Relaxed structures: amorphous La44Al33Zr16Hf7 oxide

A learned potential made each cell by melting and quenching, and DFT then relaxed it at 0 K.

A cell of the glass, with its volume free (Al13Hf3La17O63Zr6), relaxed in r2SCAN+rVV10:
102
Lattice="11.3151 0 0 0 11.3151 0 0 0 11.3151" pbc="T T T"
O 7.124 1.32 0.286
Al 6.87 3.13 0.487
Al 1.381 2.555 0.575
Al 3.753 4.502 0.613
O 2.912 9.663 0.617
O 8.464 3.852 0.666
O 5.127 3.454 0.756
La 10.925 8.617 0.843
O 1.954 0.928 0.855
Zr 7.298 8.86 0.893
O 10.863 5.06 0.957
O 1.577 7.274 1.248
O 8.843 7.338 1.459
Zr 3.803 0.014 1.602
O 8.282 10.626 1.617
Zr 10.097 3.323 1.664
Al 7.041 0.716 2.088
O 10.035 1.19 2.1
O 5.694 10.882 2.138
O 4.711 7.911 2.182
O 0.924 2.993 2.275
Hf 2.879 8.433 2.318
O 6.717 2.513 2.355
O 3.634 4.664 2.377
Al 4.975 3.155 2.502
La 1.263 5.364 2.647
O 3.853 1.792 2.725
O 7.201 8.398 3.042
Al 8.265 6.992 3.085
O 10.889 9.582 3.148
La 0.956 0.767 3.2
O 2.756 10.274 3.231
Hf 9.35 11.036 3.431
O 9.74 4.095 3.542
O 7.275 5.618 3.453
La 5.052 6.262 3.738
O 7.583 0.579 3.877
O 2.583 7.085 3.892
O 5.323 3.8 4.139
O 9.771 7.036 4.076
La 7.611 3.402 4.535
Al 10.415 8.632 4.648
O 10.471 0.734 4.732
La 6.344 9.831 4.703
Al 10.061 5.365 4.755
La 3.688 2.367 5.024
O 0.468 5.324 4.95
O 9.024 9.702 5.039
O 4.736 0.264 5.412
O 1.936 0.842 5.351
O 4.531 8.477 5.76
O 0.322 8.41 5.881
O 8.853 5.121 5.963
La 2.717 9.98 6.135
O 4.376 5.772 6.216
La 1.862 6.465 6.277
O 6.969 7.296 6.461
O 7.615 2.22 6.685
La 9.15 0.487 6.761
O 2.421 3.3 6.792
Al 5.259 7.261 6.801
O 5.096 2.754 6.882
O 6.844 10.596 6.956
Zr 1.198 1.529 7.125
O 10.777 2.303 7.21
Al 4.941 4.444 7.241
Zr 5.461 0.707 7.28
Al 8.084 6.014 7.278
O 0.979 10.941 7.733
O 6.538 5.015 7.769
O 3.82 11.124 7.971
O 1.962 8.032 8.144
O 8.88 7.246 8.339
La 10.938 8.8 8.386
Al 2.534 3.739 8.533
O 5.138 7.345 8.548
Zr 7.506 3.075 8.553
O 1.355 5.062 8.568
O 9.222 10.392 8.559
O 8.88 4.654 8.657
La 7.311 8.933 8.725
O 4.079 4.544 8.78
O 6.272 1.338 9.081
O 1.802 2.18 9.05
O 8.994 1.949 9.222
La 10.816 3.555 9.194
Hf 5.629 5.848 9.812
La 2.303 11.063 9.977
La 2.078 6.733 10.082
O 6.657 4.086 10.219
O 11.147 7.25 10.225
O 0.122 10.217 10.537
Al 5.974 0.449 10.56
O 6.475 10.088 10.661
La 9.452 0.217 10.762
La 9.053 6.078 10.751
O 6.853 7.125 10.774
O 8.859 8.998 10.896
O 4.329 0.585 11.038
O 4.165 5.978 11.118
O 11.063 2.392 11.202
O 2.269 3.931 11.244

A cell of the glass, with its volume free (Al13Hf3La17O63Zr6), relaxed in r2SCAN+rVV10:
102
Lattice="11.3029 0 0 0 11.3029 0 0 0 11.3029" pbc="T T T"
O 2.362 1.981 0.081
O 9.045 2.706 0.052
O 0.559 4.359 0.075
O 9.31 8.772 0.138
O 6.482 2.164 0.375
Zr 4.366 2.092 0.481
O 10.126 11.254 0.544
O 8.061 6.258 0.684
Hf 1.358 6.032 0.813
O 2.082 8.062 0.828
La 0.11 2.35 0.902
Hf 3.194 9.77 0.944
O 5.027 5.779 1.146
Al 8.963 10.068 1.334
O 4.209 0.204 1.467
O 7.86 0.192 1.477
Zr 9.702 7.234 1.597
O 1.163 10.497 1.623
O 7.43 8.934 1.694
O 4.22 3.043 2.193
O 2.715 5.551 2.227
La 7.633 2.868 2.369
O 0.096 6.45 2.404
O 4.232 8.915 2.471
Al 4.343 4.763 2.575
O 10.01 9.231 2.605
La 6.602 7.005 2.775
La 5.971 10.617 2.762
O 9.875 3.023 2.979
Al 0.114 10.28 3.06
O 1.086 2.138 3.166
O 6.185 4.702 3.172
O 8.823 6.513 3.3
La 2.418 7.648 3.425
O 10.411 0.199 3.828
O 6.778 1.437 3.795
Al 10.833 1.884 3.97
La 3.148 2.14 4.195
O 3.865 4.466 4.364
La 10.398 5.048 4.417
O 6.83 8.804 4.375
O 0.985 9.562 4.451
O 1.272 6.318 4.999
La 8.873 9.799 5.008
O 5.146 10.992 5.008
O 3.943 7.046 5.137
Al 6.203 1.032 5.382
La 6.081 4.55 5.476
O 2.021 0.637 5.649
O 10.683 2.491 5.597
O 8.36 4.488 5.667
O 10.046 8.125 5.888
O 5.289 2.373 6.013
O 2.039 3.505 6.04
Hf 2.866 5.389 5.972
Al 1.272 10.412 6.038
La 5.304 8.857 6.105
O 7.653 0.718 6.355
Zr 0.5 7.404 6.584
O 10.712 5.589 6.693
Zr 1.016 2.018 6.916
O 6.243 6.745 6.93
O 1.831 9.052 7.032
O 7.711 9.326 6.999
O 0.06 11.19 7.176
O 4.284 4.827 7.331
La 8.641 6.701 7.29
La 8.901 2.923 7.358
O 2.03 6.343 7.624
Al 5.567 5.695 8.145
O 5.358 10.469 8.058
Zr 7.409 10.952 8.087
O 11.04 2.815 8.249
O 6.665 4.315 8.181
La 4.799 2.536 8.318
O 2.458 1.75 8.378
O 11.129 7.431 8.557
Al 10.855 11.101 8.85
O 7.157 1.718 9.018
O 9.19 4.815 8.956
La 0.209 4.966 9.046
O 9.168 0.123 9.059
O 8.543 7.76 9.282
La 2.115 8.173 9.399
O 5.465 6.328 9.761
O 11.201 9.594 9.814
Al 5.09 10.608 9.795
Al 2.303 0.944 9.947
O 0.452 0.786 10.038
O 4.25 0.812 10.014
Al 10.163 8.09 9.977
O 6.833 10.559 10.209
La 7.535 4.387 10.436
O 4.589 3.776 10.454
O 2.672 6.043 10.468
O 2.191 10.476 10.522
O 4.463 9.218 10.676
La 6.924 8.124 10.791
Zr 8.119 0.997 10.862
Al 4.31 5.488 10.862
O 10.994 6.903 11.078
Al 0.417 10.643 11.234

A cell of the glass, with its volume free (Al13Hf2La17O63Zr7), relaxed in r2SCAN+rVV10:
102
Lattice="11.1543 0 0 0 11.1543 0 0 0 11.1543" pbc="T T T"
O 0.893 1.41 0.054
Zr 2.486 6.482 0.103
O 1.248 4.171 0.187
O 9.457 4.855 0.279
O 3.52 8.095 0.256
Al 4.821 1.488 0.505
Zr 7.913 9.686 0.632
O 4.447 10.938 0.667
O 3.664 4.884 0.942
O 9.731 2.425 1.016
O 6.519 5.015 1.031
Al 2.662 3.339 1.094
Zr 7.879 3.384 1.17
O 6.459 1.8 1.332
O 9.703 10.504 1.475
O 8.441 7.949 1.628
La 10.953 8.272 1.583
O 3.943 2.255 1.939
La 4.633 9.094 2.01
La 10.967 4.845 2.219
O 1.818 6.795 2.194
O 6.989 10.24 2.351
Hf 5.077 5.189 2.466
La 0.038 1.218 2.566
O 1.726 3.174 2.657
Al 6.622 0.775 2.785
O 8.57 4.445 2.834
O 0.818 9.941 2.769
O 5.625 7.019 3.015
O 10.205 6.794 3.16
O 8.185 1.346 3.414
Al 3.798 1.46 3.518
O 6.159 3.985 3.54
O 5.141 0.364 3.632
La 8.026 6.55 3.733
O 10.381 3.109 3.858
O 3.564 5.184 3.997
La 8.896 10.008 3.971
O 2.397 0.558 4.111
Al 2.319 3.791 4.272
O 1.023 5.079 4.314
Zr 2.195 6.813 4.292
O 3.193 8.714 4.331
Hf 8.216 3.164 4.464
Zr 1.409 10.031 4.67
O 3.699 2.722 4.768
O 10.691 11.132 4.838
O 0.688 8.059 5.086
Al 10.951 4.043 5.271
O 6.678 2.211 5.424
O 7.651 4.958 5.489
O 7.115 10.244 5.459
O 9.083 8.089 5.554
O 1.271 3.146 5.829
La 5.358 4.218 5.874
La 4.975 9.24 5.924
O 9.512 3.115 6.122
Al 10.604 7.293 6.115
Al 6.639 0.671 6.208
O 10.541 5.521 6.194
O 2.452 6.397 6.388
O 1.671 10.657 6.711
O 5.022 0.208 6.826
La 3.055 1.55 6.806
La 10.628 1.253 6.982
O 5.054 6.726 6.997
O 7.868 0.692 7.456
O 3.749 3.639 7.642
La 8.648 4.735 7.68
Al 3.414 7.013 7.713
La 8.54 9.23 7.699
O 10.749 7.67 7.831
La 1.474 4.684 7.856
O 3.33 8.774 7.941
O 6.633 3.374 7.95
O 6.173 8.896 8.036
O 10.279 10.575 8.091
O 7.939 6.888 8.32
Al 6.213 7.143 8.261
Al 1.998 9.92 8.299
O 1.262 2.297 8.616
O 10.608 4.592 8.922
O 2.838 0.153 9.09
Zr 7.477 1.71 9.185
O 2.919 6.107 9.173
O 9.611 1.979 9.26
Al 11.027 8.026 9.505
La 5.046 4.049 9.608
O 0.972 9.4 9.604
O 5.777 6.215 9.65
La 4.951 10.118 9.685
O 5.577 1.432 9.951
Al 2.132 1.529 9.956
O 7.901 11.015 10.187
O 7.542 3.444 10.331
O 9.511 8.638 10.304
La 10.409 11.089 10.323
Zr 10.655 3.373 10.484
O 3.387 2.474 10.764
O 0.566 7.001 10.782
La 7.789 6.529 10.898
O 6.292 8.724 11.143

A cell of the glass, with its volume free (Al13Hf3La17O63Zr6), relaxed in r2SCAN+rVV10:
102
Lattice="11.2198 0 0 0 11.2198 0 0 0 11.2198" pbc="T T T"
O 1.754 3.205 0.014
O 0.069 7.246 0.054
O 3.377 8.784 0.379
O 7.04 10.185 0.843
O 7.502 2.507 0.923
La 4.309 6.171 0.896
La 1.986 1.177 1.032
La 0.773 5.163 1.01
O 9.708 4.049 1.131
Zr 7.18 8.165 1.092
Hf 7.356 4.535 1.266
O 4.229 2.026 1.446
O 9.38 11.191 1.469
Zr 9.501 2.023 1.72
La 10.643 9.156 1.795
O 7.668 6.406 1.928
O 0.213 2.084 2.333
O 5.497 4.574 2.369
O 5.445 7.854 2.421
La 3.993 9.631 2.528
O 2.508 6.302 2.564
O 8.406 8.945 2.75
Zr 7.571 10.914 2.701
Al 4.639 3.064 2.842
O 10.998 7.136 2.872
O 1.639 9.154 2.967
O 5.622 11.148 3.026
Al 1.43 7.466 3.349
O 2.331 0.861 3.374
O 3.076 3.646 3.38
O 7.924 4.321 3.355
O 0.67 4.55 3.435
O 8.413 1.48 3.491
Zr 1.355 2.605 4.026
Al 2.467 5.218 4.204
La 9.849 5.538 4.165
La 6.226 6.296 4.185
O 10.365 10.079 4.167
O 5.504 2.527 4.319
Al 8.895 9.058 4.54
O 7.607 10.353 4.733
Zr 7.47 3.16 4.912
O 4.061 5.715 4.991
O 1.716 6.852 4.973
O 8.399 7.397 5.019
O 3.744 9.661 4.976
La 1.566 10.583 5.096
La 5.335 0.282 5.33
O 0.442 1.506 5.489
O 9.461 3.281 5.505
La 9.447 0.643 5.627
O 1.874 4.031 5.596
O 6.627 4.57 6.001
O 6.04 7.607 6.343
O 3.436 1.455 6.439
O 7.315 1.576 6.402
O 10.715 5.873 6.354
O 9.241 9.357 6.403
La 4.181 3.757 6.471
Al 0.779 7.01 6.479
O 0.68 8.776 6.507
La 3.83 7.828 6.664
La 0.042 3.724 7.084
Zr 7.791 8.055 7.074
Al 10.592 9.371 7.494
O 4.919 10.915 7.614
O 1.816 6.757 7.871
Al 3.401 0.565 7.975
Al 7.231 2.188 8.045
O 4.367 5.719 8.049
O 1.937 10.799 8.07
O 10.389 11.01 8.116
O 5.741 3.02 8.429
O 2.325 4.031 8.382
O 8.36 6.691 8.364
O 8.523 3.271 8.541
O 7.328 9.437 8.497
Al 2.796 5.645 8.831
Al 6.13 10.648 8.805
O 0.566 2.073 8.899
La 6.492 5.263 8.875
O 10.549 8.31 8.855
O 3.81 8.451 8.908
Al 0.623 0.32 8.996
O 7.195 0.827 9.185
O 3.277 1.546 9.51
Al 2.028 2.808 9.552
O 10.804 5.001 9.672
La 1.671 8.462 9.885
Hf 9.714 6.854 9.984
Hf 9.508 3.635 10.237
O 5.169 10.569 10.256
La 8.932 10.752 10.337
Al 4.653 8.906 10.365
O 2.6 6.04 10.524
O 8.301 5.284 10.637
O 0.615 10.734 10.615
La 5.489 1.986 10.773
O 5.821 7.626 10.824
O 9.819 1.758 10.888
O 5.802 4.486 11.026
O 8.869 8.337 11.126

A cell of the glass, with its volume free (Al12Hf3La18O63Zr6), relaxed in r2SCAN+rVV10:
102
Lattice="11.2831 0 0 0 11.2831 0 0 0 11.2831" pbc="T T T"
La 8.162 5.516 0.184
Al 7.058 8.643 0.222
O 1.352 4.277 0.255
La 3.844 7.925 0.509
O 8.775 8.433 0.472
O 0.045 1.824 0.683
Al 9.585 1.882 0.772
O 10.38 6.054 0.849
La 1.831 11.185 0.78
O 4.052 5.611 1.224
O 1.529 7.305 1.266
O 5.218 1.29 1.538
Al 1.033 3.04 1.45
O 2.544 2.166 1.816
O 6.755 4.032 1.76
O 6.227 9.126 1.797
O 3.355 9.892 2.073
La 10.498 7.816 2.228
O 8.673 1.835 2.278
O 0.192 10.208 2.369
O 7.201 6.583 2.524
Al 4.21 2.239 2.642
Zr 5.446 5.407 2.653
Zr 5.119 10.719 2.779
Al 7.639 3.092 2.944
O 0.412 3.599 2.974
Al 7.212 8.287 3.036
La 2.092 5.68 3.1
O 3.975 3.866 3.347
O 8.805 8.938 3.306
O 3.939 7.047 3.424
La 9.49 11.081 3.456
O 6.883 11.14 3.841
O 4.01 0.977 3.875
O 6.314 2.621 3.966
O 8.633 4.009 3.986
La 2.1 9.404 3.996
O 10.224 5.983 4.228
O 0.876 7.531 4.241
O 4.572 9.649 4.417
La 1.787 2.007 4.574
Hf 10.472 3.988 4.715
O 5.639 5.602 4.654
O 6.675 8.141 4.669
Al 6.77 1.243 4.893
O 10.716 1.954 5.108
O 1.194 4.548 5.227
La 7.865 5.962 5.186
O 1.713 11.214 5.272
Al 11.033 6.973 5.449
Zr 4.726 7.55 5.356
O 10.085 10.303 5.611
O 8.232 1.12 5.845
La 4.869 3.79 5.923
O 3.187 8.633 6.233
La 3.993 11.124 6.221
O 5.784 1.527 6.337
O 9.558 7.416 6.318
O 3.414 5.89 6.388
O 3.045 2.184 6.529
Hf 10.1 0.658 6.606
O 9.674 4.496 6.621
La 7.887 9.151 6.644
Al 1.775 5.28 6.732
O 6.843 4.451 6.879
O 6.145 7.318 6.893
O 0.645 6.662 6.983
O 6.064 10.454 7.509
Al 8.316 4.148 7.746
Hf 7.118 1.016 7.806
O 0.236 1.042 7.97
O 1.433 4.059 7.96
O 8.78 11.086 8.015
Al 2.748 2.915 8.08
Zr 10.019 6.76 8.314
La 2.329 8.256 8.324
O 2.938 10.689 8.264
O 8.454 2.527 8.401
O 4.133 3.945 8.412
O 8.789 8.291 8.664
O 8.287 5.578 8.835
La 5.772 6.151 8.776
Al 1.597 0.362 8.89
O 4.492 8.319 9.164
O 5.796 1.09 9.315
Zr 5.025 10.294 9.442
O 2.248 1.933 9.494
La 11.009 3.032 9.489
O 10.794 5.235 9.52
O 0.097 7.768 9.571
O 2.695 6.384 10.097
La 9.65 9.967 10.075
O 0.761 10.669 10.086
O 6.709 9.946 10.427
O 6.05 4.2 10.455
La 3.684 4.144 10.694
Zr 0.73 6.227 10.892
O 3.64 10.228 10.863
O 6.282 7.135 11.024
O 8.894 0.594 11.133
La 6.805 2.112 11.125
O 9.085 3.326 11.204

A cell of the glass, with its volume free (Al13Hf2La17O61Zr6), relaxed in r2SCAN+rVV10:
99
Lattice="11.1901 0 0 0 11.1901 0 0 0 11.1901" pbc="T T T"
O 5.35 6.094 0.138
O 2.356 1.481 0.248
Zr 8.952 4.597 0.152
Al 3.835 2.419 0.289
La 9.448 8.974 0.344
La 2.216 10.023 0.283
O 8.753 6.644 0.404
O 5.306 1.481 0.543
La 0.137 1.865 0.817
Zr 5.122 8.102 0.774
O 9.034 2.62 0.87
O 4.418 9.91 1.241
O 0.715 8.09 1.273
O 10.613 4.8 1.361
O 3.665 3.695 1.567
La 1.584 5.757 1.632
O 7.809 4.524 1.967
O 7.822 0.62 2.121
La 5.614 5.065 2.229
O 3.745 7.199 2.402
O 6.52 7.781 2.356
La 5.602 0.217 2.507
O 9.765 8.969 2.73
O 1.651 10.369 2.709
Hf 8.23 2.573 2.819
La 9.207 6.303 2.823
O 10.246 1.639 2.988
O 1.394 3.22 2.971
Al 3.121 2.998 3.13
O 6.187 2.69 3.184
Zr 0.546 8.719 3.241
O 3.571 1.328 3.36
O 0.377 6.616 3.604
Al 3.781 8.217 3.857
Al 2.842 10.992 3.854
O 4.271 9.929 3.983
O 9.321 3.982 4.063
Al 6.649 7.661 4.082
O 7.125 5.956 4.238
Zr 11.063 2.986 4.292
La 9.304 10.931 4.321
O 4.07 3.831 4.396
O 8.086 1.687 4.743
O 2.221 8.265 4.669
Al 5.411 2.693 4.793
O 5.075 7.599 4.915
O 7.58 8.911 4.901
O 10.95 9.412 5.171
Al 0.234 6.148 5.31
O 9.655 6.22 5.334
O 2.084 11.045 5.372
O 0.851 4.492 5.485
O 10.989 1.555 5.637
O 5.555 1.207 5.83
Zr 8.157 4.848 5.775
O 6.399 3.723 5.86
Al 1.206 0.895 6.404
La 4.838 5.669 6.376
La 5.683 9.637 6.417
Hf 1.597 9.103 6.517
O 0.434 7.268 6.627
Zr 7.456 1.708 6.698
La 9.173 8.202 6.665
O 8.475 0.004 6.884
Al 1.629 3.938 7.04
O 7.621 6.255 7.01
O 2.137 2.233 7.057
O 8.833 3.334 7.08
O 3.516 9.655 7.056
O 2.905 5.061 7.414
O 0.807 10.769 7.51
O 7.372 8.682 8.01
O 0.28 4.229 8.092
O 4.745 7.554 8.158
La 3.986 1.018 8.372
O 1.926 8.19 8.411
O 6.425 2.125 8.512
Al 9.9 3.607 8.487
O 5.633 5.006 8.454
O 5.735 10.692 8.554
Al 3.549 8.853 8.768
La 10.201 11.104 8.843
La 0.257 6.606 9.002
O 10 8.479 9.141
Al 5.862 3.56 9.338
La 7.145 6.604 9.329
Al 6.933 9.729 9.328
O 9.351 5.076 9.364
O 9.896 2.18 9.52
O 3.189 10.509 9.479
La 3.64 5.846 9.63
O 4.215 3.169 9.902
O 8.234 10.627 10.09
O 7.111 3.894 10.515
O 3.608 8.124 10.534
O 1.591 5.643 10.626
O 6.642 8.618 10.665
La 7.464 1.467 10.838
O 11.005 10.898 11.114
